Relaxed point defects in LaKSeTe (R3m)

Each is one defect in a periodic cell, named by the atoms that it adds and removes. Nearby atoms may have rearranged, and its site needn't be the most stable one. Unless it was free, the lattice is the bulk crystal's, which may come from another functional.

Se in place of one La atom (K12La11Se13Te12, charge +1), loosely relaxed in r2SCAN+rVV10:
48
Lattice="-9.0842 2.6224 -7.8257 -2.2711 -9.1784 -7.8257 -11.3553 1.3112 7.8257" pbc="T T T"
K -11.341 -3.991 -12.066
Te -11.371 -6.562 -9.734
Te -6.817 -6.563 -9.72
Te -13.563 -2.568 -9.735
Te -9.092 -2.623 -9.72
La -9.104 -5.256 -7.863
La -13.637 -5.24 -7.887
La -4.6 -5.256 -7.776
La -18.166 -5.197 -7.773
La -11.309 -1.344 -7.757
La -6.846 -1.35 -7.782
Se -4.494 -7.875 -6.388
Se -20.46 -3.943 -6.374
Se -9.066 0.042 -6.388
Se -9.118 -7.869 -6.293
Se -11.374 -3.961 -6.294
Se -15.873 -3.912 -6.31
Se -6.847 -3.949 -6.266
Se -13.622 0.005 -6.308
K -11.345 -6.552 -4.209
K -15.928 -6.545 -4.227
K -6.799 -6.546 -4.151
K -18.191 -2.637 -4.178
K -13.641 -2.613 -4.204
K -4.526 -2.611 -4.206
K -15.897 1.293 -4.205
K -11.319 1.332 -4.225
K -6.859 1.355 -4.243
K -9.066 -2.608 -4.147
Te -9.09 -5.245 -1.886
Te -11.383 -1.371 -1.911
Te -15.928 -1.33 -1.904
Te -6.733 -1.277 -1.911
Te -13.696 2.633 -1.913
Te -13.644 -5.536 -1.728
Te -2.028 -1.166 -1.729
Te -18.431 2.758 -1.729
La -6.78 -3.911 -0.052
La -13.629 0 -0.05
La -9.086 -0.005 -0.064
La -11.314 -3.952 0.054
La -4.551 0.059 0.067
Se -13.639 -2.612 1.501
Se -9.055 -2.608 1.515
Se -15.894 1.297 1.5
Se -11.358 1.31 1.482
K -11.36 -1.342 3.6
Se -11.377 1.302 7.457

Se in place of one La atom (K12La11Se13Te12, charge -1), loosely relaxed in r2SCAN+rVV10:
48
Lattice="-9.0842 2.6224 -7.8257 -2.2711 -9.1784 -7.8257 -11.3553 1.3112 7.8257" pbc="T T T"
K -11.279 -4.006 -12.055
Te -6.859 -6.525 -9.778
Te -11.344 -6.58 -9.728
Te -9.093 -2.65 -9.743
Te -13.561 -2.607 -9.735
Se -3.553 -8.518 -8.345
La -18.252 -5.257 -7.853
La -13.633 -5.262 -7.876
La -9.082 -5.245 -7.858
La -4.599 -5.269 -7.833
La -11.261 -1.354 -7.746
Se -9.069 -7.886 -6.352
Se -13.595 0.035 -6.355
Se -11.369 -4.013 -6.282
Se -6.825 -3.967 -6.328
Se -15.841 -3.92 -6.341
Se -20.196 -3.813 -6.191
Se -9.092 -0.258 -6.212
Se -4.704 -7.774 -6.014
K -4.62 -2.647 -4.25
K -6.894 1.35 -4.322
K -11.329 -6.654 -4.156
K -15.927 -6.541 -4.227
K -18.064 -2.57 -4.159
K -13.64 -2.575 -4.222
K -15.831 1.304 -4.165
K -11.277 1.252 -4.215
K -6.918 -6.52 -4.097
K -9.073 -2.696 -4.145
Te -2.258 -1.421 -1.988
Te -13.605 -5.256 -1.898
Te -9.101 -5.227 -1.865
Te -11.37 -1.398 -1.871
Te -15.868 -1.346 -1.854
Te -6.779 -1.286 -1.914
Te -18.109 2.59 -1.917
Te -13.587 2.597 -1.893
La -6.763 -3.935 -0.053
La -9.071 -0.022 -0.051
La -4.487 0.07 -0.07
La -13.614 -0.013 -0.015
La -18.225 0.086 -0.04
La -11.293 -3.994 0.128
Se -13.649 -2.644 1.531
Se -8.999 -2.596 1.514
Se -15.876 1.287 1.522
Se -11.335 1.293 1.514
K -11.245 -1.334 3.653

Se in place of one La atom (K12La11Se13Te12, charge -3), loosely relaxed in r2SCAN+rVV10:
48
Lattice="-9.0842 2.6224 -7.8257 -2.2711 -9.1784 -7.8257 -11.3553 1.3112 7.8257" pbc="T T T"
K -11.317 -3.964 -12.073
Te -6.81 -6.551 -9.778
Te -11.342 -6.542 -9.74
Te -13.587 -2.606 -9.693
Te -9.079 -2.601 -9.75
La -9.075 -5.217 -7.877
La -18.251 -5.248 -7.816
La -13.591 -5.194 -7.847
La -11.217 -1.065 -7.825
Se -6.825 -3.987 -6.413
Se -9.087 -7.827 -6.32
Se -15.835 -3.911 -6.312
Se -11.333 -3.894 -6.35
Se -13.639 0.001 -6.292
Se -20.162 -3.769 -6.165
Se -8.961 -0.359 -6.101
Se -4.777 -7.625 -6
K -4.817 -2.752 -4.332
K -11.244 1.369 -4.315
K -6.854 1.362 -4.282
K -13.568 -2.562 -4.176
K -11.362 -6.559 -4.127
K -15.819 -6.515 -4.141
K -6.931 -6.508 -4.096
K -9.118 -2.76 -4.13
K -18.038 -2.54 -4.138
K -15.822 1.336 -4.15
Te -2.492 -1.621 -2.396
Te -13.557 -5.135 -1.949
Te -11.317 -1.257 -1.866
Te -6.838 -1.3 -1.907
Te -18.098 2.614 -1.906
Te -13.567 2.63 -1.854
Te -9.076 -5.243 -1.849
Te -15.835 -1.309 -1.831
Se -1.629 -0.413 -0.292
La -4.435 0.016 -0.052
La -15.816 -4.062 -0.04
La -11.391 -4.001 0.006
La -6.77 -3.919 -0.024
La -13.594 0.015 0.014
La -9.043 0.02 -0.023
La -18.187 0.074 -0.043
Se -9.015 -2.577 1.497
Se -11.312 1.339 1.528
Se -13.617 -2.601 1.551
Se -15.862 1.304 1.552
K -11.188 -1.319 3.619

Se in place of one La atom (K12La11Se13Te12, charge -5), loosely relaxed in r2SCAN+rVV10:
48
Lattice="-9.0842 2.6224 -7.8257 -2.2711 -9.1784 -7.8257 -11.3553 1.3112 7.8257" pbc="T T T"
K -11.366 -4.036 -12.196
Te -11.382 -6.504 -9.752
Te -6.833 -6.492 -9.774
Te -13.749 -2.694 -9.822
Te -9.131 -2.63 -9.796
La -11.402 -1.336 -7.96
La -13.742 -5.242 -7.883
La -9.09 -5.173 -7.863
La -18.687 -5.281 -7.786
La -4.544 -5.255 -7.835
La -7.074 -0.897 -7.816
Se -9.094 -7.827 -6.411
Se -11.465 -4.077 -6.359
Se -13.662 -0.03 -6.435
Se -15.879 -3.891 -6.292
Se -6.873 -3.905 -6.34
Se -4.841 -7.717 -6.23
Se -20.01 -3.242 -5.985
Se -9.525 -0.701 -6.033
K -11.263 1.396 -4.36
K -15.613 1.228 -4.341
K -6.997 -6.562 -4.192
K -4.641 -2.64 -4.235
K -13.602 -2.55 -4.178
K -6.827 1.336 -4.159
K -11.483 -6.574 -4.148
K -15.864 -6.534 -4.131
K -9.156 -2.903 -4.07
K -17.908 -2.366 -4.054
Te -17.879 2.425 -2.461
Te -2.366 -1.375 -1.985
Te -9.174 -5.307 -1.87
Te -13.65 -5.117 -1.9
Te -6.871 -1.314 -1.924
Te -11.355 -1.181 -1.915
Te -13.665 2.633 -1.891
Te -15.899 -1.235 -1.768
La -6.893 -3.977 -0.06
La -4.438 0.024 -0.114
La -9.085 0.058 -0.051
La -11.406 -3.874 -0.034
La -13.689 0.072 -0.015
Se -19.026 3.097 0.741
Se -8.995 -2.48 1.44
Se -13.674 -2.564 1.539
Se -11.372 1.332 1.504
Se -15.805 1.28 1.615
K -11.385 -1.311 3.626

Se in place of one La atom (K12La11Se13Te12, charge -2, atomic moments summing to 0.6 μB), loosely relaxed in r2SCAN+rVV10:
48
Lattice="-9.0842 2.6224 -7.8257 -2.2711 -9.1784 -7.8257 -11.3553 1.3112 7.8257" pbc="T T T"
K -11.277 -3.981 -12.055
Te -6.856 -6.535 -9.785
Te -9.073 -2.648 -9.75
Te -11.339 -6.567 -9.736
Te -13.58 -2.623 -9.726
La -4.531 -5.352 -7.852
La -9.07 -5.253 -7.864
La -13.613 -5.246 -7.871
La -18.258 -5.253 -7.841
La -11.255 -1.309 -7.797
Se -6.83 -3.961 -6.371
Se -9.069 -7.871 -6.336
Se -11.351 -3.977 -6.307
Se -15.836 -3.924 -6.33
Se -13.579 0.018 -6.325
Se -20.185 -3.794 -6.184
Se -9.069 -0.276 -6.214
Se -4.763 -7.599 -5.927
K -4.675 -2.699 -4.287
K -11.255 1.335 -4.267
K -6.886 1.349 -4.312
K -15.883 -6.553 -4.172
K -18.051 -2.564 -4.159
K -13.601 -2.58 -4.196
K -15.821 1.309 -4.162
K -11.345 -6.616 -4.143
K -6.967 -6.492 -4.082
K -9.075 -2.697 -4.149
Te -2.343 -1.523 -2.15
Te -13.584 -5.205 -1.93
Te -9.094 -5.219 -1.853
Te -15.854 -1.343 -1.852
Te -11.339 -1.335 -1.874
Te -6.788 -1.294 -1.908
Te -18.095 2.597 -1.922
Te -13.583 2.608 -1.878
Se -1.535 0.306 -0.355
La -6.754 -3.927 -0.037
La -13.611 -0.014 -0.009
La -9.05 -0.002 -0.046
La -4.426 0.042 -0.049
La -18.204 0.077 -0.049
La -11.343 -3.998 0.071
Se -13.624 -2.628 1.534
Se -9.003 -2.591 1.5
Se -15.872 1.295 1.531
Se -11.328 1.306 1.512
K -11.221 -1.329 3.637

Se in place of one La atom (K12La11Se13Te12, charge -4, atomic moments summing to 0.6 μB), relaxed in r2SCAN+rVV10:
48
Lattice="-9.0842 2.6224 -7.8257 -2.2711 -9.1784 -7.8257 -11.3553 1.3112 7.8257" pbc="T T T"
K -11.401 -3.975 -12.119
Te -6.878 -6.515 -9.793
Te -13.697 -2.654 -9.762
Te -9.119 -2.613 -9.762
Te -11.388 -6.512 -9.741
La -4.551 -5.285 -7.85
La -13.711 -5.22 -7.857
La -9.094 -5.201 -7.862
La -11.337 -1.272 -7.881
La -18.529 -5.276 -7.795
La -6.993 -1.019 -7.828
Se -9.113 -7.834 -6.366
Se -13.639 -0.017 -6.396
Se -11.425 -4.012 -6.345
Se -15.9 -3.893 -6.303
Se -6.872 -3.902 -6.348
Se -4.828 -7.723 -6.217
Se -20.095 -3.455 -5.96
Se -9.356 -0.52 -5.987
K -6.985 1.4 -4.376
K -15.622 1.227 -4.336
K -11.333 1.386 -4.277
K -11.462 -6.537 -4.158
K -6.96 -6.532 -4.168
K -13.611 -2.567 -4.167
K -4.64 -2.633 -4.208
K -15.883 -6.542 -4.115
K -9.155 -2.857 -4.076
K -17.958 -2.428 -4.069
Te -17.86 2.43 -2.416
Te -2.361 -1.368 -1.959
Te -13.648 -5.138 -1.899
Te -6.878 -1.289 -1.925
Te -11.378 -1.239 -1.866
Te -13.662 2.641 -1.866
Te -9.166 -5.293 -1.848
Te -15.906 -1.238 -1.791
La -6.857 -3.948 -0.056
La -4.45 0.034 -0.106
La -11.435 -3.951 0.022
La -13.681 0.045 0.003
La -9.092 0.04 -0.04
Se -19.053 3.128 0.131
Se -13.686 -2.58 1.549
Se -9.029 -2.531 1.472
Se -11.38 1.335 1.518
Se -15.858 1.294 1.601
K -11.416 -1.306 3.642

Te in place of one K atom (K11La12Se12Te13, charge +1), loosely relaxed in r2SCAN+rVV10:
48
Lattice="-9.0842 2.6224 -7.8257 -2.2711 -9.1784 -7.8257 -11.3553 1.3112 7.8257" pbc="T T T"
K -11.37 -3.935 -11.962
Te -9.042 -2.577 -9.757
Te -11.374 -6.573 -9.73
Te -6.852 -6.57 -9.726
Te -13.656 -2.631 -9.712
La -9.134 -5.221 -7.868
La -4.593 -5.248 -7.868
La -11.337 -1.307 -7.891
La -2.381 -9.099 -7.761
La -18.129 -5.269 -7.833
La -13.593 -5.274 -7.798
La -6.791 -1.403 -7.796
La -15.819 -1.296 -7.788
Se -9.098 -7.879 -6.393
Se -11.348 -3.888 -6.363
Se -9.046 0.025 -6.378
Se -4.625 -7.856 -6.277
Se -20.434 -3.956 -6.344
Se -15.93 -3.941 -6.333
Se -6.853 -3.928 -6.285
Se -13.621 -0.014 -6.314
K -6.782 -6.559 -4.161
K -15.837 -6.547 -4.171
K -18.182 -2.656 -4.192
K -13.602 -2.718 -4.169
K -9.161 -2.553 -4.245
K -15.853 1.261 -4.193
K -11.369 1.281 -4.166
K -6.827 1.299 -4.176
K -4.576 -2.598 -4.141
Te -10.248 -7.198 -3.573
Te -9.239 -5.132 -1.936
Te -6.879 -1.365 -1.885
Te -15.928 -1.319 -1.919
Te -11.395 -1.343 -1.89
Te -2.276 -1.283 -1.902
Te -13.621 2.629 -1.889
Te -18.315 2.665 -1.936
Te -13.63 -5.256 -1.842
La -4.552 -0.017 -0.073
La -13.64 0.012 -0.039
La -9.153 -0.014 -0.023
La -11.499 -3.886 0.088
Se -9.098 -2.676 1.481
Se -15.926 1.339 1.493
Se -11.397 1.272 1.485
Se -13.729 -2.598 1.554
K -11.433 -1.281 3.59

Te in place of one K atom (K11La12Se12Te13, charge +3), loosely relaxed in r2SCAN+rVV10:
48
Lattice="-9.0842 2.6224 -7.8257 -2.2711 -9.1784 -7.8257 -11.3553 1.3112 7.8257" pbc="T T T"
K -11.331 -3.972 -11.985
Te -6.835 -6.555 -9.667
Te -13.611 -2.642 -9.667
Te -9.087 -2.646 -9.672
Te -11.359 -6.566 -9.641
La -18.129 -5.258 -7.867
La -13.62 -5.253 -7.769
La -9.131 -5.274 -7.772
La -4.62 -5.205 -7.839
La -6.81 -1.406 -7.832
La -15.786 -1.25 -7.811
La -11.331 -1.314 -7.829
Se -4.477 -7.835 -6.386
Se -20.44 -3.939 -6.438
Se -15.968 -3.897 -6.369
Se -9.02 0.034 -6.387
Se -6.775 -3.917 -6.302
Se -13.611 0.007 -6.313
Se -9.195 -7.809 -6.079
Se -11.355 -4.043 -6.095
K -16.034 -6.583 -4.211
K -6.688 -6.606 -4.184
K -18.2 -2.647 -4.183
K -13.637 -2.533 -4.199
K -9.063 -2.493 -4.184
K -15.821 1.252 -4.197
K -11.304 1.338 -4.158
K -6.826 1.34 -4.161
K -4.542 -2.625 -4.144
Te -11.356 -6.567 -3.88
Te -13.457 -5.358 -2.251
Te -9.275 -5.354 -2.27
Te -18.18 2.822 -2.255
Te -15.895 -1.312 -1.887
Te -11.35 -1.277 -1.861
Te -2.284 -1.321 -1.862
Te -13.591 2.606 -1.862
Te -6.817 -1.291 -1.841
La -11.346 -3.899 -0.041
La -13.628 -0.003 0
La -4.526 0.015 -0.003
La -9.088 0.001 0.053
Se -13.636 -2.696 1.43
Se -15.959 1.336 1.431
Se -9.084 -2.707 1.456
Se -11.266 1.359 1.736
K -11.45 -1.419 3.61
La -11.372 1.298 7.789

Te in place of one K atom (K11La12Se12Te13, charge -1), loosely relaxed in r2SCAN+rVV10:
48
Lattice="-9.0842 2.6224 -7.8257 -2.2711 -9.1784 -7.8257 -11.3553 1.3112 7.8257" pbc="T T T"
K -11.346 -3.923 -11.979
Te -11.361 -6.55 -9.723
Te -6.892 -6.5 -9.672
Te -13.61 -2.654 -9.669
Te -9.076 -2.642 -9.696
La -11.339 -1.237 -7.892
La -4.555 -5.255 -7.829
La -18.144 -5.24 -7.83
La -15.884 -1.331 -7.828
La -6.845 -1.298 -7.805
La -13.521 -5.264 -7.692
La -9.177 -5.24 -7.713
Se -4.515 -7.865 -6.302
Se -20.418 -3.918 -6.27
Se -15.873 -3.921 -6.263
Se -6.827 -3.93 -6.265
Se -11.351 -3.67 -6.307
Se -13.626 0.038 -6.312
Se -9.091 0.038 -6.285
Se -8.743 -7.853 -6.238
Te -11.401 -7.414 -5.426
K -18.186 -2.616 -4.171
K -13.609 -2.62 -4.156
K -4.518 -2.643 -4.163
K -11.368 1.322 -4.174
K -6.824 1.317 -4.163
K -15.921 1.407 -4.151
K -6.767 -6.517 -4.084
K -15.98 -6.444 -4.092
K -9.115 -2.652 -4.138
Te -9.089 -5.26 -1.859
Te -13.618 -5.234 -1.876
Te -15.959 -1.318 -1.913
Te -11.379 -1.299 -1.884
Te -6.786 -1.328 -1.905
Te -2.213 -1.248 -1.949
Te -18.143 2.622 -1.797
Te -13.563 2.647 -1.834
La -13.714 -0.034 -0.064
La -9.065 -0.04 -0.062
La -4.477 -0.006 -0.084
La -13.574 -7.831 -0.017
La -11.348 -3.946 -0.028
Se -13.634 -2.628 1.53
Se -9.072 -2.627 1.52
Se -15.924 1.299 1.546
Se -11.744 1.321 1.624
K -11.257 -1.254 3.659

Te in place of one K atom (K11La12Se12Te13, charge -3), loosely relaxed in r2SCAN+rVV10:
48
Lattice="-9.0842 2.6224 -7.8257 -2.2711 -9.1784 -7.8257 -11.3553 1.3112 7.8257" pbc="T T T"
K -11.392 -3.972 -11.966
Te -11.369 -6.57 -9.664
Te -6.883 -6.512 -9.712
Te -13.676 -2.703 -9.695
Te -9.078 -2.711 -9.711
La -11.355 -1.204 -8.07
La -18.126 -5.261 -7.811
La -4.581 -5.289 -7.835
La -15.868 -1.298 -7.82
La -6.87 -1.328 -7.834
La -13.454 -5.345 -7.483
La -9.248 -5.342 -7.519
Se -11.351 -3.411 -6.36
Se -13.589 0.017 -6.364
Se -4.504 -7.902 -6.338
Se -20.431 -3.929 -6.269
Se -9.093 0.045 -6.337
Se -15.886 -3.907 -6.226
Se -6.815 -3.938 -6.236
Te -11.332 -6.544 -5.356
K -15.834 -6.468 -4.176
K -18.219 -2.654 -4.192
K -4.56 -2.639 -4.152
K -11.365 1.3 -4.183
K -6.914 -6.579 -4.129
K -9.154 -2.699 -4.129
K -13.544 -2.612 -4.143
K -6.859 1.293 -4.145
K -15.844 1.376 -4.147
Te -2.116 -1.225 -2.081
Te -16.032 -1.389 -1.967
Te -6.905 -1.32 -1.871
Te -9.097 -5.256 -1.781
Te -13.595 -5.199 -1.838
Te -11.286 -1.275 -1.821
Te -18.111 2.618 -1.838
Te -13.561 2.661 -1.822
La -13.746 -0.073 -0.161
La -4.448 -0.061 -0.244
La -13.563 -7.835 -0.054
La -11.341 -3.889 0.013
La -9.08 0.197 0.34
Se -13.685 -2.668 1.535
Se -11.796 1.051 1.49
Se -6.355 1.052 1.463
Se -15.962 1.275 1.534
Se -9.05 -2.628 1.599
K -11.244 -1.308 3.651

Te in place of one K atom (K11La12Se12Te13, charge +2, atomic moments summing to 0.6 μB), loosely relaxed in r2SCAN+rVV10:
48
Lattice="-9.0842 2.6224 -7.8257 -2.2711 -9.1784 -7.8257 -11.3553 1.3112 7.8257" pbc="T T T"
K -11.345 -3.961 -11.987
Te -11.368 -6.566 -9.689
Te -6.798 -6.528 -9.713
Te -13.678 -2.625 -9.725
Te -9.075 -2.637 -9.73
La -6.811 -1.367 -7.859
La -11.342 -1.295 -7.911
La -18.151 -5.341 -7.805
La -9.13 -5.252 -7.821
La -13.62 -5.24 -7.81
La -4.638 -5.182 -7.803
La -15.784 -1.23 -7.796
La -9.086 2.537 -7.808
Se -4.488 -7.839 -6.384
Se -20.435 -3.934 -6.386
Se -15.954 -3.888 -6.373
Se -11.36 -3.859 -6.335
Se -6.796 -3.946 -6.289
Se -13.619 0.027 -6.324
Se -9.065 -0.019 -6.331
Se -9.101 -7.841 -6.235
K -15.99 -6.576 -4.234
K -6.731 -6.641 -4.22
K -18.165 -2.621 -4.184
K -13.602 -2.556 -4.22
K -9.092 -2.57 -4.209
K -4.54 -2.62 -4.15
K -15.874 1.314 -4.163
K -11.341 1.306 -4.158
K -6.826 1.318 -4.15
Te -11.39 -6.366 -3.734
Te -13.486 -5.371 -2.167
Te -9.247 -5.412 -2.189
Te -15.859 -1.345 -1.893
Te -11.333 -1.335 -1.866
Te -6.84 -1.312 -1.869
Te -2.272 -1.27 -1.903
Te -18.168 2.589 -1.924
Te -13.613 2.609 -1.867
La -11.333 -3.904 0.013
La -13.599 -0.007 -0.008
La -9.083 0.034 0.042
La -4.544 0.038 -0.036
Se -13.616 -2.693 1.461
Se -9.079 -2.676 1.472
Se -15.919 1.272 1.504
Se -11.333 1.349 1.616
K -11.374 -1.319 3.645

Te in place of one K atom (K11La12Se12Te13, charge -2, atomic moments summing to 0.6 μB), loosely relaxed in r2SCAN+rVV10:
48
Lattice="-9.0842 2.6224 -7.8257 -2.2711 -9.1784 -7.8257 -11.3553 1.3112 7.8257" pbc="T T T"
K -11.391 -3.963 -11.973
Te -11.368 -6.572 -9.692
Te -6.863 -6.533 -9.71
Te -13.674 -2.702 -9.69
Te -9.085 -2.685 -9.71
La -11.356 -1.224 -8.012
La -4.562 -5.284 -7.834
La -18.136 -5.249 -7.822
La -15.878 -1.303 -7.811
La -6.856 -1.311 -7.833
La -9.167 -5.298 -7.66
La -13.49 -5.337 -7.572
Se -4.523 -7.901 -6.331
Se -20.439 -3.936 -6.274
Se -6.817 -3.938 -6.259
Se -11.444 -3.499 -6.323
Se -13.596 0.013 -6.341
Se -9.102 0.028 -6.331
Se -15.879 -3.93 -6.239
Te -11.039 -6.365 -5.36
K -15.868 -6.499 -4.167
K -18.208 -2.651 -4.186
K -4.578 -2.645 -4.151
K -11.365 1.3 -4.178
K -6.85 1.291 -4.154
K -6.922 -6.577 -4.136
K -9.156 -2.707 -4.138
K -13.599 -2.586 -4.12
K -15.85 1.313 -4.119
Te -2.178 -1.26 -2.032
Te -13.598 -5.218 -1.862
Te -16.004 -1.373 -1.933
Te -6.906 -1.315 -1.866
Te -18.128 2.627 -1.863
Te -9.091 -5.253 -1.789
Te -11.3 -1.275 -1.823
Te -13.567 2.647 -1.825
La -4.467 -0.051 -0.185
La -13.722 -0.06 -0.1
La -13.569 -7.838 -0.048
La -11.339 -3.908 0.005
La -9.09 0.156 0.257
Se -13.67 -2.661 1.538
Se -6.482 1.012 1.504
Se -11.694 1.11 1.513
Se -15.948 1.286 1.535
Se -9.067 -2.616 1.588
K -11.289 -1.321 3.659

Te in place of one La atom (K12La11Se12Te13, charge +1), relaxed in r2SCAN+rVV10:
48
Lattice="-9.0842 2.6224 -7.8257 -2.2711 -9.1784 -7.8257 -11.3553 1.3112 7.8257" pbc="T T T"
K -11.348 -3.971 -12.036
Te -11.367 -6.557 -9.722
Te -6.814 -6.564 -9.712
Te -13.587 -2.589 -9.73
Te -9.09 -2.621 -9.715
La -9.097 -5.252 -7.857
La -13.629 -5.236 -7.869
La -18.168 -5.227 -7.803
La -4.574 -5.241 -7.811
La -11.334 -1.328 -7.796
La -6.824 -1.344 -7.809
Se -4.464 -7.894 -6.385
Se -20.505 -3.968 -6.374
Se -9.067 0.082 -6.384
Se -9.093 -7.871 -6.299
Se -15.896 -3.923 -6.312
Se -11.363 -3.937 -6.299
Se -6.832 -3.945 -6.275
Se -13.622 0.003 -6.307
K -15.925 -6.545 -4.217
K -11.343 -6.55 -4.206
K -6.806 -6.546 -4.151
K -18.19 -2.637 -4.173
K -13.639 -2.626 -4.191
K -4.516 -2.607 -4.18
K -15.909 1.308 -4.192
K -11.33 1.325 -4.199
K -6.845 1.338 -4.211
K -9.071 -2.616 -4.147
Te -9.095 -5.25 -1.88
Te -15.921 -1.324 -1.904
Te -11.372 -1.346 -1.904
Te -6.766 -1.291 -1.903
Te -13.667 2.631 -1.903
Te -13.645 -5.419 -1.814
Te -2.117 -1.218 -1.809
Te -18.329 2.695 -1.808
La -11.34 -3.937 0.016
La -6.793 -3.919 -0.04
La -13.628 0.002 -0.04
La -9.082 0.001 -0.048
La -4.551 0.027 0.031
Se -13.637 -2.616 1.505
Se -9.077 -2.621 1.513
Se -15.898 1.299 1.506
Se -11.358 1.311 1.493
K -11.361 -1.337 3.61
Te -11.359 1.31 7.609

Te in place of one La atom (K12La11Se12Te13, charge -1), loosely relaxed in r2SCAN+rVV10:
48
Lattice="-9.0842 2.6224 -7.8257 -2.2711 -9.1784 -7.8257 -11.3553 1.3112 7.8257" pbc="T T T"
K -11.29 -4.022 -12.124
Te -11.375 -6.563 -9.767
Te -6.811 -6.525 -9.759
Te -13.667 -2.705 -9.77
Te -9.059 -2.635 -9.758
La -11.365 -1.24 -7.985
La -9.116 -5.264 -7.9
La -13.616 -5.239 -7.866
La -4.564 -5.275 -7.816
La -6.852 -1.314 -7.818
La -18.161 -5.167 -7.717
Se -9.076 -7.878 -6.357
Se -4.591 -7.876 -6.354
Se -11.361 -3.919 -6.359
Se -9.117 -0.04 -6.352
Se -6.898 -3.982 -6.342
Se -15.789 -3.902 -6.281
Se -13.625 0.002 -6.326
Se -19.942 -3.642 -6.046
K -4.782 -2.761 -4.299
K -6.863 1.42 -4.3
K -6.85 -6.612 -4.198
K -11.339 -6.549 -4.187
K -13.577 -2.635 -4.171
K -9.152 -2.625 -4.196
K -11.354 1.312 -4.226
K -15.884 1.363 -4.172
K -15.894 -6.605 -4.134
K -17.932 -2.483 -4.066
Te -2.656 -1.53 -2.204
Te -9.092 -5.245 -1.899
Te -11.379 -1.338 -1.855
Te -6.905 -1.302 -1.947
Te -13.665 2.616 -1.856
Te -15.832 -1.273 -1.833
Te -13.593 -5.45 -1.7
Te -18.328 2.75 -1.702
La -4.49 -0.04 -0.161
La -6.792 -3.917 -0.054
La -9.075 0.01 -0.042
La -11.285 -3.959 0.11
La -13.605 0.014 0.052
Se -13.644 -2.636 1.522
Se -9.004 -2.538 1.546
Se -15.92 1.305 1.52
Se -11.332 1.326 1.54
K -11.402 -1.28 3.694
Te -11.349 1.311 7.784

Te in place of one La atom (K12La11Se12Te13, charge -3), loosely relaxed in r2SCAN+rVV10:
48
Lattice="-9.0842 2.6224 -7.8257 -2.2711 -9.1784 -7.8257 -11.3553 1.3112 7.8257" pbc="T T T"
K -11.368 -4.042 -12.123
Te -6.829 -6.536 -9.784
Te -9.064 -2.687 -9.795
Te -11.347 -6.591 -9.74
Te -13.657 -2.691 -9.739
La -13.615 -5.253 -7.851
La -9.07 -5.273 -7.875
La -11.28 -1.281 -7.923
Te -3.097 -7.917 -7.772
La -18.233 -5.268 -7.826
Se -9.067 -7.889 -6.378
Se -13.592 0.011 -6.379
Se -11.343 -3.983 -6.342
Se -6.863 -3.954 -6.336
Se -15.829 -3.926 -6.322
Se -9.103 -0.275 -6.238
Se -20.079 -3.831 -6.107
Se -5.006 -7.867 -5.75
K -13.586 -2.462 -4.282
K -6.88 1.317 -4.299
K -11.3 -6.655 -4.197
K -9.111 -2.692 -4.151
K -4.673 -2.71 -4.243
K -11.282 1.198 -4.2
K -15.806 1.336 -4.202
K -15.873 -6.614 -4.139
K -7.066 -6.455 -4.066
K -17.994 -2.56 -4.139
Te -13.488 -5.027 -2.229
Te -2.414 -1.54 -2.108
Te -15.84 -1.293 -1.866
Te -6.788 -1.297 -1.895
Te -18.083 2.59 -1.924
Te -13.588 2.601 -1.866
Te -9.149 -5.224 -1.826
Te -11.354 -1.358 -1.832
La -4.272 0.04 -0.103
La -18.232 0.076 -0.051
La -15.899 -3.951 -0.02
La -6.796 -3.932 -0.045
La -13.605 -0.001 0.002
La -9.047 -0.043 -0.033
La -11.476 -4.093 0.075
Se -9.063 -2.629 1.503
Se -15.894 1.275 1.531
Se -11.322 1.29 1.519
Se -13.651 -2.59 1.563
K -11.3 -1.313 3.68

Te in place of one La atom (K12La11Se12Te13, charge -5), loosely relaxed in r2SCAN+rVV10:
48
Lattice="-9.0842 2.6224 -7.8257 -2.2711 -9.1784 -7.8257 -11.3553 1.3112 7.8257" pbc="T T T"
K -11.008 -4.313 -12.545
Te -11.344 -6.447 -9.796
Te -13.893 -2.689 -9.762
Te -9.181 -2.622 -9.823
Te -6.839 -6.526 -9.718
La -11.534 -1.381 -8
La -13.731 -5.248 -7.91
La -18.596 -5.271 -7.789
La -9.112 -5.135 -7.848
La -7.139 -0.877 -7.78
La -16.212 -1.466 -7.699
Te -7.897 2.118 -6.826
Se -9.112 -7.796 -6.4
Se -11.492 -4.098 -6.352
Se -6.862 -3.869 -6.36
Se -13.749 -0.061 -6.392
Se -4.843 -7.707 -6.263
Se -19.426 -2.957 -6.266
Se -15.821 -4.023 -6.219
Se -9.569 -0.81 -6.13
K -11.106 1.433 -4.49
K -15.703 1.284 -4.3
K -11.505 -6.601 -4.179
K -6.965 -6.571 -4.225
K -4.624 -2.718 -4.221
K -13.608 -2.527 -4.194
K -15.87 -6.573 -4.108
K -9.131 -2.899 -4.081
K -6.703 1.082 -3.982
K -17.882 -2.452 -3.836
Te -17.97 2.454 -2.336
Te -9.186 -5.351 -1.992
Te -2.415 -1.383 -1.962
Te -11.359 -1.087 -2.004
Te -13.665 -5.087 -1.933
Te -13.676 2.614 -1.907
Te -6.896 -1.46 -1.831
Te -15.909 -1.18 -1.708
La -11.399 -3.751 -0.22
La -4.49 -0.019 -0.055
La -9.08 0.116 -0.105
La -15.892 -3.935 -0.003
La -13.679 0.084 0.009
Se -13.623 -2.603 1.508
Se -9.072 -2.275 1.5
Se -11.385 1.329 1.498
Se -15.846 1.255 1.617
K -11.417 -1.292 3.634
